Relaxed structures: Im-3m Ta(100) on C2221 Y3TaO7(010)

5 cells of Ta(100) on 1 of Y3TaO7(010), with [012] along [001]; the film is strained by +1.2% and +0.8% in the plane and −1.3% along its normal. The learned potential PET-MAD placed the film on the substrate, for up to three pairs of terminations. DFT then relaxed up to 6 Å on each side of the interface, with the rest of the substrate held and the rest of the film rigid, and the same atoms of each slab alone.

The interface (56 O, 43 Ta and 24 Y atoms), relaxed in r2SCAN+rVV10:
123
Lattice="7.4245 0 0 0 7.4513 0 0 0 48" pbc="T T F"
O 1.857 7.445 7.072
Y 1.898 1.614 8.351
Y 1.816 5.825 8.354
O 1.857 3.72 9.1
O 3.884 1.573 9.399
O 7.311 1.581 9.359
O 3.827 5.861 9.365
O 7.254 5.867 9.407
O 1.857 7.448 9.976
Ta 3.769 0.025 10.538
Ta 7.372 7.423 10.538
Y 0.109 3.518 10.621
Y 3.6 3.925 10.627
O 5.569 7.449 11.307
O 5.569 3.727 11.716
O 0.178 1.525 11.912
O 3.531 5.932 11.917
O 3.42 1.295 12
O 1.853 3.727 11.979
O 0.297 6.171 12.009
Y 5.521 1.727 13.014
Y 5.618 5.725 13.013
Y 1.804 1.944 13.38
Y 1.91 5.505 13.385
O 5.568 0 14.381
O 1.856 0 14.483
O 3.9 2.202 14.546
O 7.117 2.353 14.499
O 4.02 5.098 14.499
O 7.236 5.249 14.546
O 1.856 3.726 15.129
Y 3.712 0.195 15.834
Ta 0 3.718 15.834
Ta 3.712 3.733 15.834
Y 0 7.256 15.834
O 5.568 3.726 16.538
O 3.524 2.202 17.122
O 0.188 5.249 17.122
O 5.568 0 17.185
O 0.308 2.353 17.169
O 3.405 5.098 17.169
O 1.856 0 17.286
Y 5.622 1.991 18.267
Y 5.515 5.46 18.267
Y 1.91 1.735 18.635
Y 1.802 5.716 18.635
O 5.568 3.726 19.615
O 4.02 1.372 19.732
O 1.856 3.726 19.716
O 7.117 6.079 19.732
O 7.236 1.524 19.779
O 3.9 5.928 19.779
O 1.856 0 20.363
Ta 3.712 0.008 21.067
Y 0 3.531 21.067
Y 3.712 3.921 21.067
Ta 0 7.444 21.067
O 5.568 0 21.772
O 3.405 1.372 22.402
O 0.188 1.524 22.355
O 5.568 3.726 22.418
O 3.524 5.928 22.355
O 0.308 6.079 22.402
O 1.856 3.726 22.52
Y 5.519 1.782 23.491
Y 5.618 5.671 23.487
Y 1.794 2.013 23.89
Y 1.92 5.439 23.889
O 5.564 7.45 24.823
O 7.114 2.425 24.935
O 4.025 5.012 24.922
O 3.888 2.212 24.977
O 7.248 5.239 24.974
O 1.857 0 25.113
O 1.856 3.728 25.646
Y 3.819 0.259 26.187
Y 7.315 7.198 26.177
Ta 0.034 3.712 26.396
Ta 3.68 3.745 26.392
O 5.569 3.729 26.998
O 3.647 2.123 27.545
O 0.065 5.338 27.542
O 3.51 5.273 27.547
O 5.572 0.007 27.567
O 0.21 2.2 27.565
Y 5.682 1.941 28.56
Y 5.458 5.521 28.555
O 5.569 3.734 29.928
Ta 4.244 3.049 31.429
Ta 6.897 4.423 31.428
Ta 1.072 1.458 31.525
Ta 2.648 6.014 31.525
Ta 5.57 0.009 31.584
Ta 3.335 0.788 32.941
Ta 1.859 3.736 32.874
Ta 0.385 6.684 32.94
Ta 6.332 2.242 32.998
Ta 4.812 5.229 32.999
Ta 5.573 0.011 34.598
Ta 1.14 1.501 34.568
Ta 4.087 2.989 34.591
Ta 7.06 4.482 34.591
Ta 2.582 5.971 34.568
Ta 3.346 0.755 36.273
Ta 6.316 2.246 36.273
Ta 1.862 3.736 36.273
Ta 4.831 5.226 36.273
Ta 0.377 6.717 36.273
Ta 5.574 0.011 37.926
Ta 1.119 1.501 37.926
Ta 4.089 2.991 37.926
Ta 7.059 4.481 37.926
Ta 2.604 5.972 37.926
Ta 3.343 0.755 39.582
Ta 6.312 2.245 39.582
Ta 1.858 3.735 39.582
Ta 4.827 5.226 39.582
Ta 0.373 6.716 39.582
Ta 5.568 0.01 40.996
Ta 1.113 1.5 40.996
Ta 4.083 2.99 40.996
Ta 7.053 4.481 40.996
Ta 2.598 5.971 40.996

The slab of C2221 Y3TaO7(010) alone (56 O, 8 Ta and 24 Y atoms), relaxed in r2SCAN+rVV10:
88
Lattice="7.4245 0 0 0 7.4513 0 0 0 35.84" pbc="T T F"
O 1.857 7.445 6.54
Y 1.898 1.614 7.819
Y 1.816 5.825 7.822
O 1.857 3.72 8.567
O 7.311 1.581 8.827
O 3.827 5.861 8.832
O 3.884 1.573 8.867
O 7.254 5.867 8.875
O 1.857 7.448 9.443
Ta 3.769 0.025 10.006
Ta 7.372 7.423 10.006
Y 0.109 3.518 10.089
Y 3.6 3.925 10.094
O 5.569 7.449 10.775
O 5.569 3.727 11.184
O 0.178 1.525 11.38
O 1.853 3.727 11.447
O 3.531 5.932 11.385
O 3.42 1.295 11.467
O 0.297 6.171 11.476
Y 5.521 1.727 12.482
Y 5.618 5.725 12.481
Y 1.804 1.944 12.848
Y 1.91 5.505 12.852
O 5.568 0 13.849
O 1.856 0 13.95
O 3.9 2.202 14.013
O 7.117 2.353 13.966
O 4.02 5.098 13.966
O 7.236 5.249 14.013
O 1.856 3.726 14.597
Y 3.712 0.195 15.301
Ta 0 3.718 15.301
Ta 3.712 3.733 15.301
Y 0 7.256 15.301
O 5.568 3.726 16.006
O 3.524 2.202 16.589
O 0.308 2.353 16.636
O 3.405 5.098 16.636
O 0.188 5.249 16.589
O 5.568 0 16.653
O 1.856 0 16.754
Y 5.622 1.991 17.734
Y 5.515 5.46 17.734
Y 1.91 1.735 18.102
Y 1.802 5.716 18.102
O 5.568 3.726 19.082
O 4.02 1.372 19.2
O 7.236 1.524 19.247
O 1.856 3.726 19.184
O 3.9 5.928 19.247
O 7.117 6.079 19.2
O 1.856 0 19.83
Ta 3.712 0.008 20.535
Y 0 3.531 20.535
Y 3.712 3.921 20.535
Ta 0 7.444 20.535
O 5.568 0 21.239
O 0.188 1.524 21.823
O 3.524 5.928 21.823
O 3.405 1.372 21.87
O 5.568 3.726 21.886
O 0.308 6.079 21.87
O 1.856 3.726 21.987
Y 5.513 1.775 22.962
Y 5.624 5.676 22.962
Y 1.803 2 23.354
Y 1.91 5.451 23.354
O 7.118 2.457 24.347
O 4.019 4.995 24.348
O 5.569 0 24.365
O 3.892 2.2 24.445
O 7.245 5.251 24.446
O 1.856 0 24.638
O 1.856 3.725 25.076
Y 3.831 0.231 25.726
Y 7.306 7.219 25.727
Ta 0.044 3.699 25.818
Ta 3.668 3.751 25.818
O 5.569 3.725 26.396
O 3.614 2.14 27.001
O 0.177 2.156 26.958
O 0.098 5.311 27.001
O 3.537 5.294 26.958
O 5.569 -0.001 27.232
Y 5.623 2.101 28.021
Y 5.514 5.349 28.021
O 5.568 3.725 29.284

The strained slab of Im-3m Ta(100) alone (35 Ta atoms), relaxed in r2SCAN+rVV10:
35
Lattice="7.4245 0 0 0 7.4513 0 0 0 23.04" pbc="T T F"
Ta 5.575 0.013 6.785
Ta 1.121 1.503 6.786
Ta 4.09 2.993 6.785
Ta 7.06 4.484 6.786
Ta 2.606 5.974 6.785
Ta 3.349 0.758 8.181
Ta 6.318 2.249 8.181
Ta 1.864 3.739 8.181
Ta 4.833 5.229 8.181
Ta 0.379 6.719 8.181
Ta 5.577 0.013 9.816
Ta 1.122 1.503 9.816
Ta 4.092 2.994 9.816
Ta 7.062 4.484 9.816
Ta 2.607 5.974 9.816
Ta 3.351 0.758 11.517
Ta 6.321 2.249 11.517
Ta 1.866 3.739 11.517
Ta 4.836 5.229 11.517
Ta 0.381 6.72 11.517
Ta 5.578 0.014 13.17
Ta 1.124 1.504 13.17
Ta 4.093 2.994 13.17
Ta 7.063 4.484 13.17
Ta 2.609 5.975 13.17
Ta 3.347 0.758 14.827
Ta 6.317 2.248 14.827
Ta 1.862 3.738 14.827
Ta 4.832 5.229 14.827
Ta 0.377 6.719 14.827
Ta 5.572 0.013 16.24
Ta 1.118 1.503 16.24
Ta 4.088 2.993 16.24
Ta 7.057 4.484 16.24
Ta 2.603 5.974 16.24
